Relaxed surfaces of Ta5Hf2BiCs (P4/nmm)

Miller indices refer to the conventional cell with roughly a = 4.7 Å, c = 20.5 Å. A slab's termination, or an adsorbate's site, needn't be the most stable one. Unless it was free, the lattice is the bulk crystal's, which may come from another functional.

A (102) slab (10 Bi, 10 Cs, 20 Hf and 50 Ta atoms), relaxed in r2SCAN+rVV10 with the first 24 atoms held:
90
Lattice="4.7057 0 0 0 21.9778 0 0 0 39.7584" pbc="T T F"
Ta 1.176 10.496 17.434
Ta 1.176 15.913 17.397
Bi 1.176 21.689 17.53
Bi 3.529 6.146 17.976
Ta 3.529 11.921 18.109
Ta 3.529 17.339 18.072
Hf 1.176 7.93 18.821
Ta 1.176 13.414 18.816
Hf 1.176 18.898 18.811
Cs 1.176 3.571 19.359
Ta 3.529 14.906 19.523
Ta 3.529 9.494 19.562
Ta 1.176 10.914 20.235
Ta 1.176 16.325 20.196
Cs 3.529 0.271 20.399
Hf 3.529 6.922 20.947
Ta 3.529 12.405 20.942
Hf 3.529 17.89 20.937
Ta 1.176 13.898 21.649
Ta 1.176 8.481 21.686
Bi 1.176 19.674 21.783
Bi 3.529 4.131 22.228
Ta 3.529 15.323 22.325
Ta 3.529 9.906 22.361
Cs 3.529 19.07 7.406
Hf 3.529 13.642 8.228
Ta 1.176 14.893 9.123
Bi 3.529 10.735 9.238
Ta 3.529 16.14 9.795
Hf 1.176 12.192 10.184
Cs 1.176 7.899 10.54
Ta 1.176 17.475 10.559
Ta 3.529 13.614 11.077
Ta 3.529 18.896 11.171
Ta 1.176 20.192 11.745
Ta 1.176 14.977 11.853
Hf 3.529 11.002 12.339
Hf 3.529 21.794 12.293
Ta 3.529 16.441 12.603
Bi 1.176 1.557 12.668
Ta 1.176 12.504 13.144
Ta 1.176 17.937 13.297
Bi 3.529 8.273 13.668
Ta 3.529 13.897 13.887
Ta 3.529 19.406 13.904
Hf 1.176 9.955 14.53
Hf 1.176 21.025 14.497
Ta 1.176 15.421 14.62
Cs 1.176 5.58 14.88
Ta 3.529 11.481 15.274
Ta 3.529 16.957 15.351
Cs 3.529 2.233 15.739
Ta 1.176 12.91 15.973
Ta 1.176 18.42 15.992
Hf 3.529 8.928 16.682
Ta 3.529 14.404 16.71
Hf 3.529 19.949 16.735
Hf 1.176 5.87 23.024
Ta 1.176 11.415 23.049
Hf 1.176 16.892 23.076
Ta 3.529 7.399 23.767
Ta 3.529 12.909 23.785
Cs 1.176 1.608 24.019
Ta 1.176 8.863 24.408
Ta 1.176 14.339 24.484
Cs 3.529 20.24 24.879
Ta 3.529 10.399 25.138
Hf 3.529 15.864 25.228
Hf 3.529 4.795 25.262
Ta 1.176 6.414 25.854
Ta 1.176 11.923 25.871
Bi 1.176 17.546 26.091
Ta 3.529 7.883 26.462
Ta 3.529 13.316 26.615
Bi 3.529 2.284 27.09
Ta 1.176 9.379 27.156
Hf 1.176 14.818 27.42
Hf 1.176 4.025 27.465
Ta 3.529 10.843 27.906
Ta 3.529 5.627 28.014
Ta 1.176 6.924 28.588
Ta 1.176 12.205 28.681
Ta 3.529 8.344 29.199
Cs 3.529 17.921 29.218
Hf 3.529 13.628 29.574
Ta 1.176 9.68 29.964
Bi 1.176 15.085 30.52
Ta 3.529 10.927 30.635
Hf 1.176 12.178 31.531
Cs 1.176 6.749 32.352

A (203) slab (10 Bi, 10 Cs, 20 Hf and 50 Ta atoms), relaxed in r2SCAN+rVV10 with the first 40 atoms held:
90
Lattice="4.7057 0 0 0 42.1555 0 0 0 29.8879" pbc="T T F"
Bi 3.529 9.429 12.624
Ta 1.176 16.745 12.727
Ta 3.529 37.821 12.727
Bi 1.176 2.982 12.83
Hf 1.176 11.289 13.285
Ta 3.529 18.3 13.28
Hf 3.529 32.366 13.285
Ta 1.176 39.378 13.28
Cs 3.529 25.694 13.411
Ta 1.176 19.78 13.806
Ta 3.529 40.864 13.808
Ta 3.529 12.92 13.865
Ta 1.176 33.992 13.863
Cs 1.176 7.007 14.26
Hf 1.176 0.334 14.386
Ta 1.176 14.4 14.391
Hf 3.529 21.412 14.386
Ta 3.529 35.478 14.391
Bi 3.529 29.718 14.841
Ta 3.529 15.956 14.944
Ta 1.176 37.034 14.944
Bi 1.176 23.272 15.047
Hf 3.529 10.501 15.502
Ta 1.176 17.512 15.497
Hf 1.176 31.578 15.502
Ta 3.529 38.59 15.497
Cs 3.529 3.828 15.628
Ta 3.529 18.998 16.025
Ta 1.176 40.07 16.023
Ta 1.176 12.126 16.08
Ta 3.529 33.21 16.082
Cs 1.176 27.296 16.477
Ta 3.529 13.612 16.608
Hf 1.176 20.624 16.603
Ta 1.176 34.69 16.608
Hf 3.529 41.701 16.603
Bi 3.529 7.853 17.058
Ta 1.176 15.169 17.161
Ta 3.529 36.245 17.161
Bi 1.176 1.406 17.264
Cs 3.529 39.374 7.151
Bi 3.529 11.728 7.892
Hf 3.529 34.514 8.818
Hf 1.176 13.11 8.875
Cs 1.176 8.908 9.454
Ta 1.176 35.848 9.546
Ta 3.529 14.621 9.607
Ta 1.176 16.013 10.058
Ta 3.529 37.193 10.063
Bi 3.529 31.78 10.196
Ta 3.529 17.48 10.647
Ta 1.176 38.672 10.647
Hf 3.529 12.103 10.99
Hf 1.176 33.315 10.974
Ta 1.176 19.056 11.117
Ta 3.529 40.191 11.138
Ta 1.176 13.711 11.671
Ta 3.529 20.441 11.672
Cs 1.176 29.206 11.654
Ta 3.529 34.832 11.658
Ta 1.176 41.553 11.667
Hf 1.176 21.945 12.047
Ta 3.529 15.188 12.244
Ta 1.176 36.293 12.221
Hf 3.529 1.131 12.255
Hf 1.176 9.704 17.633
Ta 1.176 37.802 17.644
Ta 3.529 16.697 17.667
Hf 3.529 31.045 17.841
Ta 3.529 11.437 18.221
Ta 1.176 18.158 18.23
Cs 3.529 23.784 18.234
Ta 1.176 32.549 18.216
Ta 3.529 39.279 18.217
Ta 1.176 12.799 18.75
Ta 3.529 33.935 18.771
Hf 3.529 19.675 18.914
Hf 1.176 40.887 18.898
Ta 3.529 14.318 19.241
Ta 1.176 35.51 19.241
Bi 1.176 21.21 19.692
Ta 1.176 15.797 19.825
Ta 3.529 36.977 19.83
Ta 3.529 17.142 20.342
Ta 1.176 38.369 20.281
Cs 3.529 1.927 20.434
Hf 3.529 39.88 21.013
Hf 1.176 18.476 21.07
Bi 1.176 41.262 21.995
Cs 1.176 13.616 22.737
